Relaxed structures: amorphous Ge32Si17Se30S21

A learned potential made each cell by melting and quenching, and DFT then relaxed it at 0 K.

A cell of the glass, with its volume free (32 Ge, 21 S, 30 Se and 17 Si atoms), relaxed in r2SCAN+rVV10:
100
Lattice="13.8441 0 0 0 13.8441 0 0 0 13.8441" pbc="T T T"
Se 11.938 7.284 0.038
S 9.117 8.998 0.176
Se 11.395 12.19 0.226
Si 10.865 3.667 0.484
Ge 0.842 4.388 0.532
Ge 0.569 1.92 0.613
S 0.984 11.149 0.581
Se 4.528 12.05 0.818
Ge 3.011 10.204 1.045
Si 9.471 13.057 1.012
Si 9.3 2.094 1.337
Si 5.763 3.941 1.317
Ge 12.536 5.268 1.266
S 7.736 11.965 1.434
Ge 3.921 6.609 1.607
S 6.09 5.954 1.834
Se 7.346 2.624 2.383
Se 3.952 2.963 2.372
Ge 2.413 4.842 2.382
Se 9.949 0.494 2.836
Ge 3.254 8.594 2.937
S 13.516 8.607 2.89
Se 13.744 13.425 3.287
Ge 0.56 1.943 3.53
Se 7.215 8.85 3.462
Se 12.019 3.026 3.583
Se 10.453 10.213 3.648
Si 12.608 5.274 3.665
Se 4.978 12.396 3.926
Se 10.73 6.527 4.176
Si 11.893 8.508 4.24
Ge 1.115 5.807 4.311
Ge 1.324 8.306 4.58
Ge 5.13 8.49 4.593
Si 8.652 9.758 4.96
Ge 5.54 0.76 5.141
Se 4.92 6.285 5.44
S 3.311 1.384 5.524
Si 13.73 13.413 5.524
Si 5.741 11.608 5.83
Se 8.091 11.831 5.864
S 0.206 1.557 6.218
Se 1.679 11.97 6.195
Ge 11.742 2.255 6.251
Se 12.78 8.919 6.262
Se 11.75 12.611 6.291
Se 1.959 4.725 6.39
S 5.046 9.739 6.507
Se 8.815 8.427 6.797
Se 12.114 4.667 6.873
Si 3.11 13.7 6.923
S 8.391 2.779 7.167
S 5.234 13.126 7.309
Ge 3.338 6.709 7.362
Ge 11.269 7.773 7.845
Si 0.212 4.944 7.977
Se 5.138 3.002 8.42
Ge 8.372 10.49 8.403
Ge 12.51 11.964 8.481
S 7.457 5.888 8.567
Si 7.219 3.774 8.684
S 2.33 0.239 8.812
S 0.441 6.859 8.803
Si 9.177 1.876 8.924
Ge 1.296 11.959 8.86
Ge 11.002 10.066 8.954
Se 11.422 2.083 9.182
S 8.889 13.63 9.155
Se 0.529 3.161 9.319
Ge 4.032 4.862 9.478
Ge 11.089 13.609 9.808
Se 6.247 8.767 10.005
S 8.171 2.985 10.43
Ge 7.154 6.66 10.685
Ge 2.249 3.721 10.848
S 12.026 5.192 10.926
S 9.479 7.479 11.003
Ge 13.574 7.023 11.127
S 5.171 11.872 11.075
Se 1.857 9.779 11.16
Se 11.862 9.877 11.288
Se 8.64 11.301 11.495
Se 0.393 13.346 11.494
Ge 5.227 5.39 11.7
Ge 5.543 9.879 12.046
Si 9.806 9.442 12.064
S 3.934 0.819 12.318
Ge 1.81 1.556 12.251
Ge 1.447 5.507 12.299
Si 10.775 6.122 12.276
Ge 11.167 0.105 12.431
Si 1.644 11.679 12.473
Si 3.816 12.583 12.572
Ge 3.398 8.956 12.786
Se 5.886 3.459 12.919
Se 12.285 2.266 13.009
Ge 3.536 6.574 13.022
S 9.403 4.755 13.176
S 8.941 0.783 13.383
Ge 7.527 10.535 13.5

A cell of the glass, with its volume free (32 Ge, 21 S, 30 Se and 17 Si atoms), relaxed in r2SCAN+rVV10:
100
Lattice="13.8176 0 0 0 13.8176 0 0 0 13.8176" pbc="T T T"
Ge 11.268 3.706 0.277
Si 1.437 2.135 0.718
Se 7.872 5.021 0.675
Ge 10.272 6.048 0.707
Si 1.064 8.429 0.736
Se 0.02 10.441 0.704
S 4.457 10.227 0.806
Se 13.409 6.712 1.107
S 3.505 1.827 1.153
Si 6.145 11.241 1.651
Ge 12.505 0.17 1.864
Se 10.892 12.222 1.951
Ge 2.832 6.079 2.277
Ge 11.967 2.563 2.407
S 5.597 13.034 2.649
Ge 8.574 3.505 2.723
Se 5.138 6.195 2.659
Se 2.124 8.378 2.761
Ge 0.576 2.66 2.922
Se 6.297 2.496 3.047
Se 8.947 8.334 2.994
Se 11.253 5.59 3.097
Ge 7.336 10.067 3.307
Ge 4.439 4.032 3.636
Ge 13.485 7.021 3.612
Ge 0.281 0.309 3.701
Ge 1.294 4.889 3.868
Se 1.879 12.464 4.229
Ge 10.838 12.106 4.362
S 8.058 5.013 4.496
S 9.061 1.132 4.583
Si 10.961 2.104 4.637
Ge 8.383 11.753 4.756
Ge 6.307 13.197 4.837
Si 10.062 5.318 4.985
Si 9.834 8.685 5.087
Se 11.728 9.958 5.117
Ge 12.242 0.161 5.304
Ge 6.944 1.857 5.314
Ge 6.053 9.423 5.328
S 11.125 3.744 6.021
Ge 4.888 4.748 5.987
Se 2.768 8.295 6.097
Se 2.338 4.809 6.214
Ge 4.992 7.336 6.203
S 3.188 1.25 6.35
S 10.3 6.982 6.304
Ge 5.097 11.612 6.3
Si 2.04 13.257 6.372
Se 8.306 9.866 6.451
Ge 6.856 3.68 7.28
Ge 13.615 13.764 7.281
S 3.085 11.687 7.358
Ge 1.875 2.732 7.522
Si 1.976 7.898 8.201
Se 6.395 12.317 8.161
Se 10.106 12.277 8.177
Se 0.172 6.46 8.329
Ge 13.455 2.108 8.547
Ge 5.428 8.065 8.524
S 9.534 2.032 8.744
S 5.964 2.195 8.81
Se 0.895 9.809 8.927
Ge 12.401 12.341 8.934
S 11.17 8.884 9.033
S 2.963 3.772 9.257
Se 7.275 6.808 9.321
Ge 5.917 10.385 9.436
Si 13.153 8.235 9.468
Si 9.758 0.123 9.668
Se 3.555 7.174 9.658
Si 7.733 2.11 9.933
Se 1.2 0.773 9.982
Se 8.077 10.262 10.413
Si 2.36 2.505 10.84
Se 11.733 0.264 10.862
Se 7.903 0.07 10.977
Si 7.733 8.152 11.105
S 7.864 3.88 11.181
Si 11.047 8.799 11.17
Se 4.416 10.996 11.194
Ge 12.644 11.771 11.351
S 3.96 1.305 11.612
S 12.933 7.924 11.577
S 9.588 7.393 11.861
Se 12.696 3.749 12.111
S 10.788 10.681 12.11
S 6.218 8.065 12.612
Ge 1.175 3.656 12.683
Se 4.64 4.722 12.749
Se 2.378 7.827 12.787
Ge 1.104 11.822 12.81
Si 5.692 10.143 12.874
Si 4.604 2.5 13.231
Si 8.056 3.131 13.153
S 9.798 2.014 13.547
Se 0.086 0.321 13.648
Ge 2.517 5.554 13.646
Se 7.42 11.469 13.599
S 6.548 1.697 13.66

A cell of the glass, with its volume free (32 Ge, 21 S, 30 Se and 17 Si atoms), relaxed in r2SCAN+rVV10:
100
Lattice="13.7728 0 0 0 13.7728 0 0 0 13.7728" pbc="T T T"
Si 5.253 2.564 0.05
Ge 11.568 6.462 0.08
Se 6.761 9.791 0.188
S 0.383 8.129 0.442
Si 11.046 3.371 0.516
Se 1.614 2.733 0.668
Si 3.407 1.323 0.853
S 12.711 4.573 1.003
Si 2.39 7.868 1.087
S 6.087 13.008 1.182
Ge 6.844 2.893 1.765
Si 4.598 5.39 1.755
S 5.943 7.005 1.884
Se 13.265 0.11 2.035
Ge 9.92 0.256 1.961
Se 3.189 9.76 2.016
S 9.566 10.525 1.961
Ge 8.6 4.658 2.239
Ge 11.782 9.925 2.309
Se 2.468 6.041 2.407
Se 11.031 7.402 2.415
Ge 7.466 0.608 2.481
Si 1.173 1.557 2.554
Se 10.376 2.68 2.646
S 3.039 0.504 2.785
Se 4.995 3.667 3.171
Ge 4.83 8.312 3.595
Ge 12.601 5.821 3.706
Se 6.241 10.359 3.684
Se 0.703 2.952 4.308
Se 10.273 13.098 4.311
Ge 12.741 13.352 4.295
Se 6.167 0.579 4.553
Ge 12.997 10.925 4.708
Se 1.702 10.773 5.031
Se 13.177 7.989 5.064
S 9.417 9.055 5.238
Ge 1.929 8.204 5.346
Si 7.403 9.816 5.51
S 8.807 5.482 5.696
Ge 13.244 1.483 5.813
Ge 11.057 5.02 5.803
Ge 3.062 0.887 6.195
Si 7.49 0.149 6.337
Ge 9.817 0.633 6.326
Si 8.668 7.457 6.474
S 6.611 8.065 6.53
S 4.398 5.033 6.602
Ge 11.255 2.646 6.773
Si 7.344 11.661 6.979
Ge 2.982 3.277 7.1
Ge 12.252 10.948 7.122
Se 0.876 4.504 7.358
Ge 12.895 8.44 7.472
Ge 2.249 10.759 7.493
Ge 0.926 0.572 7.576
Se 5.202 11.532 7.751
Se 1.54 8.405 7.898
Ge 10.413 12.486 7.871
Ge 4.631 0.103 8.007
Ge 11.554 6.369 7.957
Se 6.721 1.289 8.171
Ge 0.28 12.054 8.353
Se 9.58 7.571 8.554
S 8.655 11.367 8.647
Si 4.737 5.277 8.668
S 6.818 5.346 9.12
Ge 11.641 2.589 9.296
Ge 0.229 1.863 9.572
Se 3.664 3.422 9.567
Ge 1.233 4.117 9.735
S 4.123 6.996 9.77
S 3.45 0.076 9.943
Se 11.173 13.566 9.889
Se 11.713 5.124 10.052
Se 6.824 9.175 10.079
Si 6.202 7.007 10.323
S 0.177 7.644 10.767
Ge 13.186 12.172 10.839
Ge 9.912 1.847 11.051
Se 0.431 0.501 11.501
S 5.943 12.094 11.458
Ge 13.747 5.46 11.551
Si 4.671 0.004 11.658
Se 1.803 10.603 11.669
S 5.912 1.719 11.957
Si 7.665 8.726 12.155
S 6.98 6.71 12.29
Si 1.299 8.523 12.286
S 9.785 8.943 12.379
Se 9.129 12.519 12.726
S 11.442 1.824 12.926
S 3.281 7.754 12.884
Ge 3.867 10.427 13.234
Se 3.11 13.282 13.243
Se 4.448 4.65 13.33
Si 7.01 12.002 13.338
Se 9.438 4.833 13.561
Si 10.096 10.665 13.685
Se 12.341 10.824 13.752

A cell of the glass, with its volume free (32 Ge, 21 S, 30 Se and 17 Si atoms), relaxed in r2SCAN+rVV10:
100
Lattice="13.7078 0 0 0 13.7078 0 0 0 13.7078" pbc="T T T"
Se 9.872 4.286 0.193
Ge 5.227 7.795 0.246
S 9.776 0.485 0.792
Se 2.857 1.084 0.837
Si 13.25 10.541 0.777
Si 7.664 0.266 0.982
Se 7.534 7.432 1
Si 4.011 5.939 1.138
S 1.391 11.571 1.198
S 0.025 8.543 1.35
S 7.065 11.956 1.295
S 4.599 9.566 1.495
S 11.496 11.355 1.58
S 5.442 4.612 2.037
Si 9.934 4.758 2.407
S 2.741 6.842 2.622
Si 9.554 1.255 2.732
Si 6.789 6.126 2.69
S 11.416 6.29 2.739
Se 7.281 1.627 2.762
Si 2.213 1.239 3.058
S 10.854 2.922 3.052
Si 4.162 8.393 3.219
S 2.455 3.386 3.377
Se 0.056 0.719 3.495
S 8.281 5.033 3.726
Ge 11.593 11.331 3.885
Se 9.48 8.95 4.05
Se 10.043 13.335 4.248
Se 3.729 13.683 4.176
Se 5.901 7.422 4.34
Si 11.077 7.35 4.593
Se 3.371 9.843 4.864
Ge 0.286 12.444 4.965
Se 13.053 8.439 5.055
Se 13.058 3.667 5.179
Si 1.713 3.752 5.339
Se 7.185 11.459 5.251
Se 2.359 5.809 6.103
Si 8.685 9.784 6.063
Ge 2.341 13.438 6.138
S 9.387 2.738 6.181
Se 10.266 6.157 6.344
Ge 5.097 10.76 6.397
Se 6.27 1.279 6.678
Ge 0.306 6.91 6.66
Ge 12.544 13.65 6.697
Ge 2.151 2.049 6.974
Ge 12.327 5.212 6.95
Ge 10.246 0.827 7.094
Ge 8.339 12.898 7.143
Ge 13.413 2.158 7.155
S 7.833 8.236 7.22
Se 10.102 11.07 7.242
Se 6.609 4.872 7.328
Si 7.716 2.896 7.51
Ge 3.753 12.293 7.833
Se 4.095 7.926 7.947
Ge 6.056 9.311 8.175
Se 1.034 10.23 8.362
Ge 5.343 0.343 8.744
Ge 0.476 7.998 8.843
Ge 12.373 3.666 8.874
Se 12.889 12.975 9.001
Se 7.239 12.564 9.212
Ge 10.501 2.022 9.287
Se 11.853 8.46 9.267
Ge 2.298 2.441 9.406
Ge 3.162 10.276 9.43
S 8.288 2.613 9.546
Ge 5.594 4.486 9.511
Ge 4.042 6.46 9.853
Ge 0.735 0.633 10.244
Ge 0.69 4.177 10.331
Se 10.093 5.371 10.307
Ge 4.608 2.322 10.385
Ge 1.66 6.534 10.472
Ge 9.147 9.887 10.473
Ge 6.677 9.429 10.617
Si 11.248 7.158 11.014
Se 10.708 1.395 11.542
Ge 5.549 7.456 11.548
Se 2.159 12.895 11.562
Ge 6.508 5.199 11.745
Se 5.387 11.071 11.821
Si 12.959 1.477 11.921
S 2.011 7.976 12.217
Se 9.227 11.613 12.157
Ge 8.799 5.804 12.367
S 12.741 6.535 12.381
Se 9.69 8.146 12.416
S 12.927 10.22 12.376
Se 0.204 3.429 12.552
S 6.828 0.55 12.752
Si 0.045 8.336 12.946
Si 7.125 12.1 12.856
Ge 5.117 3.347 13.015
S 3.167 4.764 13.314
S 13.014 0.217 13.641
Si 1.339 13.309 13.683

A cell of the glass, with its volume free (32 Ge, 21 S, 30 Se and 17 Si atoms), relaxed in r2SCAN+rVV10:
100
Lattice="13.9591 0 0 0 13.9591 0 0 0 13.9591" pbc="T T T"
Se 10.625 5.754 0.102
S 0.05 12.231 0.418
S 10.326 12.33 0.707
S 1.518 1.407 0.756
Se 2.878 4.759 0.857
Ge 9.584 3.936 1.241
Se 8.215 8.183 1.166
S 5.919 2.342 1.378
Ge 7.097 4.441 1.626
S 4.827 7.292 1.57
Se 4.497 10.847 1.566
Si 10.085 7.136 1.828
Se 7.408 13.227 1.842
S 11.774 8.359 2.162
Se 1.605 8.906 2.309
Se 11.272 3.017 2.603
Si 3.878 8.915 2.589
Si 6.064 0.808 2.873
Ge 6.375 11.107 3.028
Ge 3.445 3.76 3.051
Ge 5.28 5.663 3.124
Ge 7.569 8.933 3.332
Se 3.98 0.059 3.384
S 9.415 6.035 3.551
Ge 11.402 4.971 4.037
Ge 12.505 7.258 4.026
Ge 1.02 7.478 4.132
Se 1.431 5.028 4.15
Se 10.094 11.913 4.347
S 0.759 11.993 4.618
S 6.804 1.34 4.787
S 0.942 1.588 4.837
Ge 6.136 7.249 4.898
Ge 4.386 9.024 4.932
Ge 9.301 9.736 4.876
Si 4.876 0.593 5.412
Ge 5.8 11.006 5.458
Ge 11.148 8.41 5.721
Si 0.236 13.708 5.694
Ge 2.141 8.789 5.892
S 12.121 0.111 6.017
Se 11.121 3.663 5.962
Si 11.225 12.135 6.332
S 4 2.222 6.507
Si 1.902 1.769 6.735
Ge 1.76 5.297 6.71
Ge 7.637 9.882 6.716
Ge 12.605 10.154 6.657
Ge 1.038 10.853 6.673
Se 4.866 12.746 6.786
Ge 7.589 7.396 6.968
Se 13.434 6.435 7.054
Ge 4.612 6.094 7.151
Ge 10.029 7.212 7.528
S 7.283 3.584 7.587
Se 1.389 13.755 7.702
Ge 11.408 5.142 7.809
Se 1.057 3.391 8.044
Ge 2.945 7.746 7.955
Se 9.986 12.623 8.197
Se 4.28 9.76 8.678
Ge 8.868 10.572 8.701
Se 10.214 1.902 8.921
Ge 5.482 4.439 8.857
Se 6.344 6.847 8.996
Se 12.394 9.61 9.047
Ge 0.209 7.791 9.084
Si 8.406 3.128 9.277
Se 4.536 0.139 9.737
Ge 10.178 8.57 9.7
Ge 11.553 3.759 10.003
Se 9.237 4.991 10.544
S 13.016 6.401 10.624
Ge 7.507 11.533 10.641
S 7.048 2.439 10.845
Si 3.752 10.147 10.813
Se 2.703 6.11 10.892
Ge 5.103 12.136 11.008
Se 1.517 9.96 11.215
Se 1.365 13.906 11.337
S 8.658 13.297 11.629
Si 3.484 0.669 11.674
Si 0.661 5.767 11.858
S 11.555 11.305 11.888
Si 2.415 8.041 12.126
S 3.687 2.708 12.151
Si 8.095 3.746 12.164
S 4.412 8.778 12.372
S 0.29 3.744 12.451
Se 8.022 10.12 12.55
Si 9.624 11.709 12.734
S 12.371 0.678 12.946
Se 4.603 13.214 13.161
Se 6.662 5.091 13.29
Si 0.421 0.149 13.395
Se 9.451 2.369 13.376
Si 2.063 3.123 13.534
Si 12.098 12.587 13.505
Ge 6.997 0.622 13.557
Se 0.845 7.287 13.577

A cell of the glass, with its volume free (32 Ge, 21 S, 30 Se and 17 Si atoms), relaxed in r2SCAN+rVV10:
100
Lattice="13.7109 0 0 0 13.7109 0 0 0 13.7109" pbc="T T T"
Ge 1.452 11.848 0.027
S 5.055 12.653 0.063
Ge 5.744 1.495 0.172
Si 10.773 7.808 0.282
Se 7.433 3.804 0.582
Ge 2.24 3.551 0.74
Si 5.579 10.76 0.901
Ge 3.68 5.545 1.348
Se 11.328 5.894 1.422
Se 1.939 0.014 1.592
S 7.59 10.586 1.593
S 11.034 9.27 1.841
Ge 1.468 10.1 1.848
Se 12.171 2.389 1.868
Ge 6.352 6.951 2.207
Ge 0.672 7.804 2.178
Ge 11.86 13.616 2.165
Ge 0.852 2.238 2.478
Se 5.46 1.415 2.571
Ge 3.904 10.216 2.561
S 9.53 0.096 2.704
Si 6.636 3.331 2.654
Si 12.081 7.629 2.764
S 5.293 4.965 3.125
Ge 2.166 6.142 3.264
Se 8.455 6.811 3.422
Se 0.18 4.774 3.666
Si 1.97 12.724 3.736
S 4.68 8.408 3.758
Se 0.462 11.046 3.789
Se 4.115 12.04 4.092
S 8.101 3.183 4.203
Si 9.683 13.134 4.665
S 11.638 7.545 4.836
S 10.573 11.163 4.854
Si 8.219 5.182 4.956
S 1.222 0.379 5.189
S 4.006 2.738 5.193
Si 12.919 5.885 5.373
Se 7.882 9.437 5.645
Se 7.56 13.172 5.586
Ge 2.744 6.246 5.73
Se 11.165 0.497 6.08
Ge 4.204 8.227 6.056
S 11.769 4.325 6.241
Si 2.772 1.395 6.286
Se 6.399 5.609 6.291
Se 2.595 9.943 6.547
Si 9.824 5.087 6.665
Si 11.185 12.019 6.717
Ge 3.5 4.146 6.905
Se 0.701 6.624 6.9
Si 7.905 11.332 6.906
Ge 6.391 8.595 7.302
S 13.084 11.21 7.271
Se 4.081 13.563 7.31
Se 1.607 2.821 7.642
S 9.696 6.876 7.769
Se 9.099 3.244 7.852
Ge 7.487 6.489 8.338
Se 6.109 10.878 8.299
Se 9.676 11.503 8.352
Si 2.258 9.515 8.737
Ge 5.068 3.599 8.825
S 13.4 0.515 9.035
Si 13.52 12.121 9.159
Ge 4.449 1.2 9.257
Se 2.047 11.664 9.485
S 0.642 8.394 9.616
S 3.893 8.4 9.62
S 12.401 3.918 9.725
Se 6.705 0.313 9.788
Si 10.329 3.506 9.793
Ge 7.248 4.447 10.143
Se 10.016 1.373 10.559
Se 1.996 5.231 10.601
Si 2.257 7.556 10.71
Se 12.289 11.289 10.856
S 9.376 4.966 11.003
Ge 6.22 11.717 10.973
Ge 0.559 0.972 11.095
Ge 4.218 4.193 11.096
Ge 7.724 2.076 11.229
Ge 3.012 0.593 11.281
Se 5.86 5.771 11.7
Ge 12.945 3.007 11.769
Se 8.548 11.23 11.785
Ge 3.451 11.891 12.073
Se 12.255 8.057 12.306
Ge 13.243 12.814 12.448
Ge 3.683 2.423 12.8
Ge 0.791 4.665 12.797
Se 2.386 8.113 12.86
S 5.663 9.365 12.969
Ge 10.963 2.182 13.199
Se 8.637 7.664 13.211
Si 7.757 9.773 13.304
S 11.318 13.51 13.461
Ge 0.32 6.99 13.554
Ge 8.226 1.474 13.665
